Relaxed surfaces of FeNbScAl3 (R-3m)

Miller indices refer to the conventional cell with roughly a = 5.2 Å, c = 49.8 Å. A slab's termination, or an adsorbate's site, needn't be the most stable one. Unless it was free, the lattice is the bulk crystal's, which may come from another functional.

A (01-12) slab (36 Al, 12 Fe, 12 Nb and 12 Sc atoms, net moment 20.5 μB), relaxed in r2SCAN with the first 26 atoms held:
72
Lattice="5.1755 0 0 0 16.8481 0 0 0 28.155" pbc="T T F"
Fe 2.588 5.267 11.861
Fe 0 13.812 11.883
Nb 0 1.392 12.681
Sc 2.588 9.991 12.712
Al 2.588 2.888 12.937
Al 1.294 7.232 12.974
Al 3.882 7.232 12.974
Al 0 11.575 13.012
Al 1.294 15.656 12.974
Al 3.882 15.656 12.974
Sc 0 4.472 13.236
Nb 2.588 13.071 13.268
Fe 2.588 0.652 14.066
Fe 0 9.197 14.087
Sc 2.588 5.248 14.894
Nb 0 13.786 14.914
Al 1.282 2.487 15.162
Al 3.893 2.487 15.162
Al 0 6.834 15.18
Al 1.282 11.182 15.197
Al 3.893 11.182 15.197
Al 2.588 15.258 15.18
Nb 0 16.731 15.445
Sc 2.588 8.421 15.466
Fe 0 4.472 16.272
Fe 2.588 13.017 16.294
Fe 0 6.066 7.793
Al 0 3.598 8.336
Sc 0 10.916 8.294
Al 1.283 8.125 8.429
Al 3.893 8.125 8.429
Al 2.588 12.607 8.482
Nb 2.588 1.955 8.626
Al 1.316 16.29 8.557
Al 3.86 16.29 8.557
Sc 2.588 5.241 8.75
Nb 0 13.808 9.168
Fe 0 1.42 9.586
Fe 2.588 9.978 9.649
Sc 0 6.029 10.421
Nb 2.588 14.553 10.589
Al 1.29 3.296 10.727
Al 3.886 3.296 10.727
Al 2.588 7.592 10.688
Al 1.323 11.944 10.76
Al 3.853 11.944 10.76
Al 0 16.099 10.792
Sc 0 9.223 10.98
Nb 2.588 0.696 11.053
Nb 2.588 0.595 17.084
Sc 0 9.177 17.146
Al 0 2.145 17.404
Al 2.588 10.758 17.434
Al 1.272 14.86 17.356
Al 3.904 14.86 17.356
Al 1.297 6.422 17.487
Al 3.879 6.422 17.487
Nb 0 12.295 17.617
Sc 2.588 3.699 17.66
Fe 2.588 8.431 18.497
Fe 0 16.73 18.465
Nb 2.588 13.003 19.141
Sc 0 4.457 19.359
Nb 2.588 16.037 19.474
Al 1.322 1.69 19.644
Al 3.853 1.69 19.644
Al 1.291 10.342 19.647
Al 3.885 10.342 19.647
Al 0 14.645 19.721
Al 2.588 6.063 19.803
Sc 0 7.65 19.888
Fe 0 12.351 20.252

A (01-12) slab (36 Al, 12 Fe, 12 Nb and 12 Sc atoms, net moment 20.9 μB), relaxed in r2SCAN with the first 24 atoms held:
72
Lattice="5.1755 0 0 0 16.8481 0 0 0 27.3351" pbc="T T F"
Nb 2.588 0.597 11.861
Sc 0 9.196 11.893
Al 0 2.093 12.117
Al 1.294 6.437 12.154
Al 3.882 6.437 12.154
Al 2.588 10.78 12.192
Al 1.294 14.861 12.154
Al 3.882 14.861 12.154
Sc 2.588 3.677 12.416
Nb 0 12.276 12.448
Fe 0 16.705 13.246
Fe 2.588 8.402 13.268
Sc 0 4.453 14.074
Nb 2.588 12.991 14.095
Al 1.306 1.692 14.342
Al 3.87 1.692 14.342
Al 2.588 6.039 14.36
Al 1.306 10.387 14.377
Al 3.87 10.387 14.377
Al 0 14.463 14.36
Sc 0 7.626 14.646
Nb 2.588 15.936 14.625
Fe 2.588 3.677 15.452
Fe 0 12.222 15.474
Sc 2.588 10.098 7.474
Al 2.588 2.818 7.552
Al 1.294 7.317 7.616
Al 3.881 7.317 7.616
Al 0 11.81 7.659
Al 1.273 15.507 7.742
Al 3.902 15.507 7.742
Nb 0 1.198 7.795
Sc 0 4.421 7.982
Nb 2.588 13.016 8.341
Fe 2.588 0.619 8.765
Fe 0 9.216 8.845
Sc 2.588 5.236 9.631
Al 0 6.775 9.839
Nb 0 13.763 9.76
Al 1.302 2.497 9.91
Al 3.874 2.497 9.91
Al 1.267 11.151 9.939
Al 3.908 11.151 9.939
Al 2.588 15.308 9.972
Sc 2.588 8.417 10.135
Nb 0 16.748 10.231
Fe 0 4.479 10.996
Fe 2.588 13.012 11.038
Sc 2.588 8.389 16.315
Nb 0 16.638 16.264
Al 1.317 14.075 16.537
Al 3.858 14.075 16.537
Al 2.588 1.315 16.566
Al 0 9.961 16.613
Al 1.293 5.63 16.661
Al 3.883 5.63 16.661
Nb 2.588 11.505 16.788
Sc 0 2.905 16.877
Fe 0 7.621 17.699
Fe 2.588 15.953 17.684
Nb 0 12.213 18.316
Sc 2.588 3.618 18.6
Nb 0 15.208 18.671
Al 1.256 0.883 18.83
Al 3.919 0.883 18.83
Al 1.298 9.554 18.824
Al 3.878 9.554 18.824
Al 2.588 13.859 18.909
Al 0 5.337 19.011
Sc 2.588 6.882 19.058
Fe 2.588 11.567 19.429
Fe 0 2.941 19.578

A (10-14) slab (36 Al, 12 Fe, 12 Nb and 12 Sc atoms, net moment 22.3 μB), relaxed in r2SCAN with the first 24 atoms held:
72
Lattice="5.1755 0 0 0 17.6251 0 0 0 26.0549" pbc="T T F"
Fe 2.588 1.383 11.741
Fe 0 5.794 11.739
Al 1.294 8.053 11.719
Al 3.882 8.053 11.719
Fe 2.588 10.311 11.699
Al 1.306 12.585 11.667
Al 3.87 12.585 11.667
Fe 0 14.722 11.697
Al 1.294 16.865 11.719
Al 3.882 16.865 11.719
Al 1.282 3.521 11.772
Al 3.893 3.521 11.772
Nb 0 1.407 13.32
Sc 2.588 5.795 13.327
Sc 0 10.329 13.281
Nb 2.588 14.775 13.267
Al 2.588 0 13.828
Al 2.588 8.813 13.828
Al 0 13.352 13.794
Al 0 4.273 13.861
Sc 2.588 11.831 14.328
Nb 0 16.218 14.335
Nb 2.588 2.85 14.388
Sc 0 7.296 14.374
Al 1.307 6.527 7.36
Al 3.869 6.527 7.36
Al 1.265 11.111 7.42
Al 3.911 11.111 7.42
Al 1.294 2.04 7.483
Al 3.882 2.04 7.483
Al 1.31 15.421 7.537
Al 3.866 15.421 7.537
Fe 0 8.833 7.632
Fe 2.588 4.288 7.698
Fe 2.588 13.302 7.761
Fe 0 17.594 7.841
Sc 2.588 8.793 8.85
Sc 0 4.279 8.948
Nb 0 13.278 9.003
Nb 2.588 17.551 9.072
Al 2.588 2.724 9.635
Al 0 7.236 9.572
Al 2.588 11.742 9.605
Al 0 16.053 9.658
Sc 2.588 5.757 10.11
Sc 0 10.278 10.075
Nb 0 1.348 10.21
Nb 2.588 14.707 10.151
Al 1.273 0.786 15.894
Al 3.902 0.786 15.894
Al 1.297 14.108 15.92
Al 3.879 14.108 15.92
Fe 2.588 16.26 15.933
Fe 0 2.926 15.981
Al 1.325 5.072 15.994
Al 3.85 5.072 15.994
Fe 2.588 7.333 16.017
Al 1.283 9.579 16.028
Al 3.892 9.579 16.028
Fe 0 11.847 15.982
Nb 2.588 2.855 17.339
Nb 0 16.283 17.304
Sc 0 7.199 17.519
Sc 2.588 11.813 17.474
Nb 2.588 0.033 18.193
Al 0 1.398 18.237
Nb 0 4.174 18.246
Al 2.588 14.916 18.21
Al 2.588 5.649 18.311
Al 0 10.359 18.299
Sc 0 13.406 18.449
Sc 2.588 8.734 18.521

A (10-11) slab (36 Al, 12 Fe, 12 Nb and 12 Sc atoms, net moment 22.5 μB), relaxed in r2SCAN with the first 26 atoms held:
72
Lattice="5.1755 0 0 -2.5878 16.6482 0 0 0 27.8883" pbc="T T F"
Nb 2.588 2.615 11.51
Fe 0 14.782 11.914
Sc 0 10.131 12.333
Al 1.294 0.201 12.478
Al 3.882 0.201 12.478
Al 2.588 8.525 12.478
Sc 0 6.92 12.622
Fe 0 2.269 13.042
Nb 2.588 14.435 13.445
Al 1.306 4.329 13.613
Al 3.87 4.329 13.613
Al 0 12.925 13.595
Sc 2.588 11.318 13.726
Fe 2.588 6.537 14.157
Nb 2.588 1.892 14.576
Al 0 0.402 14.71
Al -1.294 8.726 14.71
Al 1.294 8.726 14.71
Nb 0 15.56 14.844
Fe 0 10.916 15.263
Sc 0 6.135 15.693
Al 2.588 4.528 15.824
Al -1.282 13.124 15.807
Al 1.282 13.124 15.807
Nb 0 3.018 15.974
Fe 2.588 15.184 16.378
Al 0 8.125 7.803
Fe 2.588 14.422 7.839
Sc 2.588 9.669 7.898
Sc 2.588 6.524 8.148
Al -1.304 16.527 8.075
Al 1.304 16.527 8.075
Fe 2.588 1.9 8.872
Al 2.588 12.362 9.008
Al 1.306 3.989 9.09
Al 3.87 3.989 9.09
Nb 0 14.1 9.129
Sc 0 10.934 9.314
Fe 0 6.131 9.681
Nb 0 1.553 10.102
Al -1.287 8.309 10.156
Al 1.287 8.309 10.156
Al 0 16.623 10.286
Nb 2.588 15.152 10.424
Fe 2.588 10.477 10.762
Sc 2.588 5.75 11.208
Al 0 4.139 11.331
Al -1.313 12.707 11.316
Al 1.313 12.707 11.316
Al 1.314 0.623 16.913
Al 3.861 0.623 16.913
Sc 2.588 10.553 16.875
Al 0 8.977 17.024
Sc 2.588 7.335 17.163
Fe 2.588 2.683 17.535
Nb 0 14.853 17.859
Al 1.264 4.764 18.091
Al 3.911 4.764 18.091
Al 2.588 13.314 18.059
Sc 0 11.704 18.411
Fe 0 6.938 18.655
Nb 0 2.272 18.831
Nb 2.588 15.939 18.972
Al 2.588 0.659 19.336
Al -1.309 9.071 19.353
Al 1.309 9.071 19.353
Fe 2.588 11.319 19.604
Nb 2.588 3.331 20.045
Sc 2.588 6.37 20.183
Al -1.299 13.686 20.257
Al 1.299 13.686 20.257
Al 0 4.658 20.451

A (0001) slab (12 Al, 4 Fe, 4 Nb and 4 Sc atoms, net moment 8.6 μB), relaxed in r2SCAN with the first 8 atoms held:
24
Lattice="5.1755 0 0 -2.5878 4.4821 0 0 0 29.8688" pbc="T T F"
Fe 0 0 12.12
Nb 2.588 1.494 12.632
Al 0 1.494 14.128
Al -1.294 3.735 14.128
Al 1.294 3.735 14.128
Nb 2.588 1.494 15.624
Fe 0 2.988 16.137
Nb 0 0 16.62
Sc 0 0 7.384
Fe 2.588 1.494 7.997
Sc 0 2.988 8.51
Al 1.299 0.75 10.109
Al 3.877 0.75 10.109
Al 2.588 2.982 10.109
Nb 0 2.988 11.645
Al 2.588 0.012 18.142
Al 1.304 2.235 18.142
Al 3.872 2.235 18.142
Sc 0 0 19.759
Fe 2.588 1.494 20.237
Sc 0 2.988 20.925
Al 1.296 0.748 22.376
Al 3.879 0.748 22.376
Al 2.588 2.985 22.376

A (01-15) slab (36 Al, 12 Fe, 12 Nb and 12 Sc atoms, net moment 21.4 μB), relaxed in r2SCAN with the first 29 atoms held:
72
Lattice="5.1755 0 0 2.5878 18.1861 0 0 0 28.1252" pbc="T T F"
Fe 5.176 12.059 11.658
Nb 2.588 15.868 11.736
Al 1.282 0.277 12.093
Al 3.893 0.277 12.093
Al 5.176 9.616 12.211
Sc 2.588 3.02 12.502
Fe 5.176 7.047 12.678
Nb 2.588 11.005 12.822
Al 5.176 4.49 13.164
Al 3.882 13.583 13.164
Al 6.469 13.583 13.164
Nb 5.176 16.162 13.507
Fe 5.176 1.934 13.651
Sc 2.588 5.96 13.827
Al 2.588 17.551 14.118
Al 1.282 8.704 14.236
Al 3.893 8.704 14.236
Nb 5.176 11.299 14.593
Fe 2.588 15.108 14.67
Sc 2.588 0.829 14.792
Al 1.294 3.57 15.208
Al 3.882 3.57 15.208
Al 2.588 12.663 15.208
Sc 5.176 6.311 15.623
Fe 2.588 10.218 15.745
Nb 5.176 14.027 15.822
Al 3.893 16.622 16.18
Al 6.458 16.622 16.18
Al 2.588 7.775 16.298
Sc 5.175 9.904 7.566
Al 2.588 11.19 7.886
Fe 2.588 13.56 7.954
Fe 2.587 8.78 8.756
Al 2.587 6.325 8.944
Nb 5.175 12.779 8.896
Al 3.859 15.388 9.039
Al 6.491 15.388 9.039
Sc 5.175 7.708 9.703
Nb 2.587 17.798 9.727
Al 2.588 1.222 9.848
Fe 2.587 3.765 9.795
Al 3.87 10.529 10.124
Al 6.481 10.529 10.124
Nb 2.588 13.091 10.549
Fe 5.175 16.959 10.517
Sc 5.176 2.685 10.649
Al 1.301 5.46 11.126
Al 3.874 5.459 11.126
Al 5.175 14.532 11.128
Sc 2.588 8.156 11.52
Sc 5.175 1.228 16.651
Fe 2.588 5.227 16.743
Nb 5.176 9.194 16.855
Al 3.907 11.767 17.209
Al 6.445 11.767 17.209
Al 2.588 2.657 17.365
Nb 2.587 14.288 17.581
Fe 2.588 0.021 17.798
Sc 5.175 4.202 18.013
Al 5.175 15.662 18.238
Al 1.286 6.933 18.358
Al 3.889 6.933 18.358
Nb 2.588 9.599 18.378
Fe 5.176 13.213 18.843
Sc 2.588 17.131 18.826
Al 5.176 10.668 19.308
Al 1.281 1.612 19.42
Al 3.895 1.612 19.42
Nb 2.588 12.325 19.585
Al 3.846 14.771 20.347
Al 6.505 14.771 20.346
Sc 5.176 17.468 20.573

A (10-17) slab (36 Al, 12 Fe, 12 Nb and 12 Sc atoms, net moment 24.5 μB), relaxed in r2SCAN with the first 28 atoms held:
72
Lattice="5.1755 0 0 -2.5878 19.6037 0 0 0 25.8526" pbc="T T F"
Al 1.306 0.605 10.811
Al 3.87 0.605 10.811
Sc 2.588 7.579 10.821
Fe 2.588 18.114 11.241
Sc 0 9.27 11.52
Al 0 6.215 11.681
Al -1.294 16.017 11.681
Al 1.294 16.017 11.681
Sc 0 3.16 11.841
Fe 0 13.92 12.12
Sc 2.588 4.852 12.541
Al -1.306 11.825 12.55
Al 1.306 11.825 12.55
Al 2.588 1.789 12.69
Nb 0 18.478 12.778
Fe 2.588 9.612 13.071
Nb 0 0.513 13.511
Al 1.294 7.411 13.576
Al 3.882 7.411 13.576
Nb 2.588 14.308 13.642
Al 2.588 17.213 13.576
Fe 0 5.21 14.081
Nb 0 15.947 14.374
Al 0 13.032 14.463
Al 1.282 2.996 14.602
Al 3.893 2.996 14.602
Sc 0 9.97 14.612
Fe 2.588 0.902 15.032
Al 2.587 3.671 7.789
Sc 2.588 6.81 7.836
Fe 0 16.261 7.807
Al -1.314 13.804 7.887
Al 1.314 13.805 7.887
Sc 2.588 0.694 8.157
Fe 2.588 11.701 8.549
Sc 0 2.509 8.74
Al 1.268 9.425 8.683
Al 3.908 9.425 8.683
Al 2.588 18.87 8.729
Nb 2.588 16.106 9.14
Fe 0 7.273 9.321
Al 1.3 5.01 9.708
Al 3.875 5.01 9.708
Nb 0 11.959 9.756
Al 0 14.822 9.827
Nb 0 17.804 9.873
Fe 2.587 2.774 10.221
Nb 2.588 13.611 10.589
Al 2.588 10.579 10.693
Sc 2.588 11.699 15.355
Al -1.272 18.421 15.428
Al 1.272 18.421 15.428
Al 2.588 8.684 15.486
Sc 2.588 5.503 15.683
Fe 2.588 16.328 15.908
Nb 0 1.152 16.4
Al -1.298 14.212 16.38
Al 1.298 14.212 16.38
Sc 0 7.242 16.52
Al 0 4.023 16.638
Fe 0 11.954 16.818
Nb 2.588 2.725 17.095
Nb 0 16.639 17.27
Al -1.283 9.879 17.53
Al 1.283 9.879 17.53
Al 0 19.544 17.565
Fe 2.588 7.572 17.695
Nb 2.588 18.153 17.817
Sc 2.588 12.453 18.338
Al 1.34 5.386 18.422
Al 3.836 5.387 18.423
Al 2.587 15.534 18.371

A (01-18) slab (36 Al, 12 Fe, 12 Nb and 12 Sc atoms, net moment 21.3 μB), relaxed in r2SCAN with the first 32 atoms held:
72
Lattice="5.1755 0 0 0 20.4399 0 0 0 27.5339" pbc="T T F"
Al 1.294 1.047 11.937
Al 3.882 1.047 11.937
Al 1.294 11.267 11.937
Al 3.882 11.267 11.937
Al 1.306 16.262 11.863
Al 3.87 16.262 11.863
Al 1.282 6.271 12.011
Al 3.893 6.271 12.011
Nb 0 13.724 12.788
Sc 0 18.868 12.812
Sc 0 3.649 12.892
Nb 0 8.743 12.88
Fe 2.588 12.459 13.717
Al 2.588 14.964 13.664
Fe 2.588 17.574 13.721
Fe 2.588 2.339 13.789
Al 2.588 4.949 13.846
Fe 2.588 7.453 13.792
Al 2.588 9.956 13.755
Al 2.588 20.176 13.755
Nb 0 11.17 14.63
Sc 0 16.263 14.618
Sc 0 1.044 14.698
Nb 0 6.188 14.722
Al 1.282 13.641 15.499
Al 3.893 13.641 15.499
Al 1.306 3.65 15.647
Al 3.87 3.65 15.647
Al 1.294 8.646 15.573
Al 3.882 8.646 15.573
Al 1.294 18.866 15.573
Al 3.882 18.866 15.573
Nb 0 11.264 7.857
Al 1.328 8.92 8.325
Al 3.848 8.92 8.325
Al 1.319 13.752 8.25
Al 3.857 13.752 8.25
Sc 2.588 6.233 9.304
Nb 2.588 11.304 9.29
Nb 2.588 16.013 9.395
Al 0 17.617 9.834
Al 0 2.396 10.004
Fe 0 15.106 10.008
Fe 0 10.094 10.135
Al 0 7.548 10.159
Al 0 12.644 10.197
Fe 0 4.847 10.312
Fe 0 20.12 10.279
Sc 2.588 18.903 10.909
Sc 2.588 3.598 11.015
Nb 2.588 13.799 11.042
Nb 2.588 8.754 11.069
Nb 2.588 6.191 16.402
Nb 2.588 11.086 16.396
Sc 2.588 16.292 16.504
Sc 2.588 1.063 16.568
Fe 0 4.953 17.268
Al 0 12.319 17.331
Fe 0 20.259 17.27
Fe 0 9.828 17.398
Fe 0 14.895 17.403
Al 0 7.348 17.549
Al 0 17.588 17.511
Al 0 2.272 17.572
Nb 2.588 8.798 18.01
Sc 2.588 13.637 18.194
Sc 2.588 18.911 18.334
Al 1.329 11.023 19.214
Al 3.846 11.023 19.214
Al 1.31 16.144 19.308
Al 3.865 16.144 19.308
Sc 0 13.622 19.972

A (11-20) slab (48 Al, 16 Fe, 16 Nb and 16 Sc atoms, net moment 31 μB), relaxed in r2SCAN with the first 48 atoms held:
96
Lattice="8.9642 0 0 2.9881 16.581 0 0 0 23.969" pbc="T T F"
Al 0 0 10.038
Nb 4.482 1.496 10.038
Fe 1.494 2.008 10.038
Nb 7.47 2.491 10.038
Al 3.002 4.009 10.038
Sc 7.47 5.621 10.038
Fe 4.482 6.159 10.038
Sc 1.494 6.678 10.038
Al 5.976 8.291 10.038
Sc 10.458 9.903 10.038
Fe 7.47 10.422 10.038
Sc 4.482 10.96 10.038
Al 8.951 12.572 10.038
Nb 4.482 14.09 10.038
Fe 10.458 14.573 10.038
Nb 7.47 15.085 10.038
Al 2.241 0 11.332
Al 6.723 0 11.332
Al 0.74 4.009 11.343
Al 5.222 4.009 11.32
Al 3.735 8.291 11.332
Al 8.217 8.291 11.332
Al 6.73 12.572 11.32
Al 11.212 12.572 11.343
Al 4.482 0 12.626
Nb 8.964 1.496 12.626
Fe 5.976 2.008 12.626
Nb 2.988 2.491 12.626
Al 7.484 4.009 12.626
Sc 2.988 5.621 12.626
Fe 8.964 6.159 12.626
Sc 5.976 6.678 12.626
Al 1.494 8.291 12.626
Sc 5.976 9.903 12.626
Fe 2.988 10.422 12.626
Sc 8.964 10.96 12.626
Al 4.468 12.572 12.626
Nb 8.964 14.09 12.626
Fe 5.976 14.573 12.626
Nb 2.988 15.085 12.626
Al 2.241 0 13.919
Al 6.723 0 13.919
Al 0.74 4.009 13.908
Al 5.222 4.009 13.931
Al 3.735 8.291 13.919
Al 8.217 8.291 13.919
Al 6.73 12.572 13.931
Al 11.212 12.572 13.908
Al 7.544 4.033 7.349
Al 1.494 8.291 7.327
Al 4.409 12.548 7.349
Al 4.482 0 7.361
Fe 6.03 2.04 7.515
Sc 6.079 6.645 7.529
Sc 5.873 9.936 7.529
Fe 5.923 14.541 7.515
Sc 2.928 5.587 7.552
Sc 9.024 10.994 7.552
Fe 8.972 6.2 7.738
Fe 2.98 10.382 7.738
Nb 8.94 1.513 7.782
Nb 3.094 2.417 7.837
Nb 8.858 14.164 7.837
Nb 3.012 15.068 7.782
Al 0.78 3.996 8.631
Al 3.776 8.182 8.594
Al 8.176 8.399 8.594
Al 11.173 12.585 8.631
Al 6.738 0.013 8.674
Al 5.227 4.086 8.654
Al 6.725 12.495 8.654
Al 5.214 16.568 8.674
Nb 4.446 1.511 15.028
Nb 7.482 2.479 15.041
Nb 4.47 14.102 15.041
Nb 7.506 15.07 15.028
Fe 1.534 1.98 15.184
Sc 7.438 5.635 15.248
Fe 4.491 6.135 15.212
Fe 7.461 10.446 15.212
Sc 4.514 10.946 15.248
Fe 10.418 14.601 15.184
Sc 1.489 6.623 15.27
Sc 10.463 9.958 15.27
Al 0 0 15.431
Al 3.016 3.999 15.447
Al 5.976 8.291 15.403
Al 8.936 12.582 15.447
Al 6.395 0.104 16.41
Al 5.496 3.82 16.449
Al 6.456 12.761 16.449
Al 5.558 16.477 16.41
Al 9.45 3.851 16.491
Al 3.586 8.174 16.529
Al 8.367 8.407 16.529
Al 2.502 12.73 16.491

A (11-26) slab (60 Al, 20 Fe, 20 Nb and 20 Sc atoms, net moment 40.3 μB), relaxed in r2SCAN with the first 50 atoms held:
120
Lattice="8.9642 0 0 2.9881 17.37 0 0 0 28.3937" pbc="T T F"
Fe 5.976 0.375 11.713
Fe 7.47 9.177 11.75
Nb 2.988 0.836 11.857
Sc 4.482 9.691 11.91
Al 7.484 2.285 12.309
Al 3.735 6.757 12.35
Al 8.217 6.757 12.35
Al 5.229 15.442 12.35
Al 9.711 15.442 12.35
Al 8.951 11.23 12.39
Sc 2.988 3.824 12.79
Nb 4.482 12.679 12.843
Fe 8.964 4.338 12.95
Fe 10.458 13.14 12.987
Sc 5.976 4.833 13.105
Nb 7.47 13.629 13.139
Al 0.74 1.903 13.533
Al 5.222 1.896 13.556
Al 1.494 6.372 13.585
Al 2.248 10.841 13.637
Al 6.73 10.848 13.614
Al 2.988 15.057 13.585
Nb 7.47 16.485 14.031
Sc 5.976 7.911 14.065
Fe 2.988 8.406 14.22
Fe 4.482 16.974 14.183
Nb 7.47 0.065 14.327
Sc 8.964 8.92 14.38
Al 3.002 1.514 14.779
Al 3.735 5.986 14.82
Al 8.217 5.986 14.82
Al 5.229 14.671 14.82
Al 9.711 14.671 14.82
Al 4.468 10.459 14.861
Sc 7.47 3.053 15.26
Nb 8.964 11.908 15.313
Fe 4.482 3.566 15.42
Fe 5.976 12.369 15.457
Sc 1.494 4.062 15.575
Nb 2.988 12.858 15.609
Al 0.74 1.125 16.026
Al 5.222 1.132 16.003
Al 5.976 5.601 16.055
Al 2.248 10.077 16.084
Al 6.73 10.07 16.107
Al 7.47 14.286 16.055
Sc 1.494 7.14 16.536
Nb 2.988 15.714 16.501
Fe 7.47 7.635 16.69
Fe 8.964 16.203 16.654
Al 8.957 12.958 7.507
Fe 10.63 14.588 8.201
Nb 4.382 14.128 8.302
Al 2.25 12.217 8.535
Al 6.73 12.334 8.546
Al 5.432 3.229 8.614
Al 1.538 8.146 8.642
Nb 7.504 14.993 8.582
Al 3.007 16.635 8.597
Sc 5.944 9.427 9.149
Nb 4.533 0.597 9.441
Sc 8.98 10.485 9.426
Fe 2.983 9.911 9.483
Fe 1.392 1.107 9.569
Nb 7.409 1.499 9.652
Al 3.016 3.051 9.727
Al 3.729 7.479 9.739
Al 8.292 7.581 9.798
Al 5.262 16.223 9.8
Al 9.708 16.205 9.823
Al 4.473 11.921 9.923
Sc 7.385 4.612 10.289
Nb 8.923 13.447 10.447
Fe 4.479 5.094 10.506
Fe 5.95 13.884 10.517
Sc 1.55 5.634 10.57
Nb 3.007 14.372 10.683
Al 0.695 2.853 11.015
Al 5.99 7.148 11.034
Al 5.187 2.711 11.108
Al 6.746 11.585 11.122
Al 2.224 11.652 11.13
Al 7.466 15.8 11.207
Sc 1.51 8.692 11.621
Nb 2.983 17.26 11.61
Sc 4.464 8.161 16.819
Nb 5.958 16.669 16.781
Al 9.765 13.858 17.24
Al 7.495 0.76 17.251
Al 3.738 5.156 17.313
Al 5.175 13.909 17.254
Al 8.208 5.214 17.375
Al 8.944 9.689 17.407
Nb 4.462 11.216 17.626
Sc 2.989 2.274 17.781
Nb 7.478 12.121 17.892
Fe 8.952 2.777 18.044
Sc 5.953 3.319 18.05
Fe 10.496 11.578 17.972
Al 5.193 0.362 18.463
Al 0.722 0.334 18.643
Al 1.477 4.818 18.634
Al 6.521 9.372 18.615
Al 2.45 9.295 18.665
Al 2.996 13.475 18.76
Nb 7.457 15.015 18.772
Sc 5.927 6.438 18.979
Fe 2.966 6.852 18.984
Nb 10.386 15.927 19.027
Fe 4.604 15.42 19.088
Sc 8.998 7.387 19.27
Al 5.567 13.057 19.615
Al 9.392 13.276 19.677
Al 8.09 4.445 19.926
Al 3.851 4.477 19.908
Al 6.027 17.295 19.858
Sc 7.358 1.533 20.116
Fe 4.442 2.031 20.173
Sc 1.577 2.598 20.441
Al 8.483 16.847 20.846
